Relaxed surfaces of PtRu2 (P63/mmc)

Miller indices refer to the conventional cell with roughly a = 2.7 Å, c = 13.2 Å. A slab's termination, or an adsorbate's site, needn't be the most stable one. Unless it was free, the lattice is the bulk crystal's, which may come from another functional.

A (0001) slab (2 Pt and 4 Ru atoms), relaxed in r2SCAN with the first 3 atoms held:
6
Lattice="2.7306 0 0 -1.3653 2.3647 0 0 0 25.2855" pbc="T T F"
Pt 1.365 0.788 5.985
Ru 0 1.576 8.247
Ru 1.365 0.788 10.254
Pt 0 1.576 12.538
Ru 1.365 0.788 14.817
Ru 0 1.576 16.815

A (0001) slab with O added as an adsorbate (1 O, 14 Pt and 28 Ru atoms), relaxed in r2SCAN with the first 21 atoms held:
43
Lattice="-1.3653 7.0942 0 -6.8264 2.3647 0 0 0 25.2855" pbc="T T F"
Pt -1.365 0.788 5.985
Pt -5.461 3.153 5.985
Pt -2.731 3.153 5.985
Pt -6.826 5.518 5.985
Pt -4.096 5.518 5.985
Pt -1.365 5.518 5.985
Pt -5.461 7.882 5.985
Ru -2.731 1.576 8.247
Ru -6.826 3.941 8.247
Ru -4.096 3.941 8.247
Ru -1.365 3.941 8.247
Ru -5.461 6.306 8.247
Ru -2.731 6.306 8.247
Ru -6.826 8.671 8.247
Ru -1.365 0.788 10.254
Ru -5.461 3.153 10.254
Ru -2.731 3.153 10.254
Ru -6.826 5.518 10.254
Ru -4.096 5.518 10.254
Ru -1.365 5.518 10.254
Ru -5.461 7.882 10.254
Pt -2.731 1.577 12.531
Pt -4.096 3.945 12.543
Pt -1.368 3.939 12.543
Pt -5.46 6.306 12.531
Pt -2.727 6.305 12.543
Pt -6.826 8.67 12.531
Pt -6.826 3.941 12.567
Ru -1.387 0.797 14.83
Ru -5.458 3.13 14.83
Ru -2.736 3.13 14.837
Ru -6.808 5.532 14.83
Ru -4.113 5.534 14.837
Ru -1.342 5.525 14.837
Ru -5.461 7.883 14.759
Ru -6.826 3.941 16.825
Ru -1.446 3.897 16.819
Ru -4.093 4.033 16.819
Ru -2.652 6.258 16.819
Ru -2.642 1.618 16.875
Ru -5.469 6.209 16.875
Ru -6.906 8.726 16.875
O -5.461 7.883 17.94

A (0001) slab with CO added as an adsorbate (1 C, 1 O, 14 Pt and 28 Ru atoms), relaxed in r2SCAN with the first 21 atoms held:
44
Lattice="-1.3653 7.0942 0 -6.8264 2.3647 0 0 0 25.2855" pbc="T T F"
Pt -1.365 0.788 5.985
Pt -5.461 3.153 5.985
Pt -2.731 3.153 5.985
Pt -6.826 5.518 5.985
Pt -4.096 5.518 5.985
Pt -1.365 5.518 5.985
Pt -5.461 7.882 5.985
Ru -2.731 1.576 8.247
Ru -6.826 3.941 8.247
Ru -4.096 3.941 8.247
Ru -1.365 3.941 8.247
Ru -5.461 6.306 8.247
Ru -2.731 6.306 8.247
Ru -6.826 8.671 8.247
Ru -1.365 0.788 10.254
Ru -5.461 3.153 10.254
Ru -2.731 3.153 10.254
Ru -6.826 5.518 10.254
Ru -4.096 5.518 10.254
Ru -1.365 5.518 10.254
Ru -5.461 7.882 10.254
Pt -2.732 1.578 12.535
Pt -4.094 3.94 12.537
Pt -1.365 3.943 12.537
Pt -5.459 6.306 12.534
Pt -2.732 6.305 12.537
Pt -6.827 8.668 12.534
Pt -6.827 3.941 12.563
Ru -1.383 0.781 14.804
Ru -5.446 3.141 14.804
Ru -2.727 3.152 14.827
Ru -6.824 5.536 14.804
Ru -4.098 5.515 14.827
Ru -1.367 5.521 14.827
Ru -5.461 7.882 14.844
Ru -2.753 1.57 16.819
Ru -4.06 3.933 16.816
Ru -1.376 3.976 16.816
Ru -5.456 6.328 16.819
Ru -2.756 6.278 16.816
Ru -6.809 8.654 16.819
Ru -6.827 3.941 16.929
C -6.841 3.929 18.816
O -6.852 3.921 19.967

A (0001) slab with CO added as an adsorbate (1 C, 1 O, 14 Pt and 28 Ru atoms), relaxed in r2SCAN with the first 21 atoms held:
44
Lattice="-1.3653 7.0942 0 -6.8264 2.3647 0 0 0 25.2855" pbc="T T F"
Pt -1.365 0.788 5.985
Pt -5.461 3.153 5.985
Pt -2.731 3.153 5.985
Pt -6.826 5.518 5.985
Pt -4.096 5.518 5.985
Pt -1.365 5.518 5.985
Pt -5.461 7.882 5.985
Ru -2.731 1.576 8.247
Ru -6.826 3.941 8.247
Ru -4.096 3.941 8.247
Ru -1.365 3.941 8.247
Ru -5.461 6.306 8.247
Ru -2.731 6.306 8.247
Ru -6.826 8.671 8.247
Ru -1.365 0.788 10.254
Ru -5.461 3.153 10.254
Ru -2.731 3.153 10.254
Ru -6.826 5.518 10.254
Ru -4.096 5.518 10.254
Ru -1.365 5.518 10.254
Ru -5.461 7.882 10.254
Pt -2.725 1.575 12.544
Pt -6.83 3.937 12.545
Pt -4.096 3.941 12.549
Pt -1.367 3.946 12.531
Pt -5.464 6.302 12.531
Pt -2.732 6.311 12.545
Pt -6.821 8.67 12.531
Ru -1.365 0.789 14.826
Ru -5.462 3.152 14.816
Ru -2.729 3.153 14.816
Ru -6.832 5.51 14.822
Ru -4.096 5.519 14.816
Ru -1.369 5.526 14.821
Ru -5.452 7.882 14.822
Ru -4.095 3.942 16.815
Ru -1.362 4.016 16.814
Ru -5.526 6.272 16.814
Ru -6.764 8.632 16.815
Ru -2.778 1.622 16.874
Ru -6.763 3.959 16.874
Ru -2.747 6.244 16.874
C -1.364 0.789 18.19
O -1.366 0.793 19.382
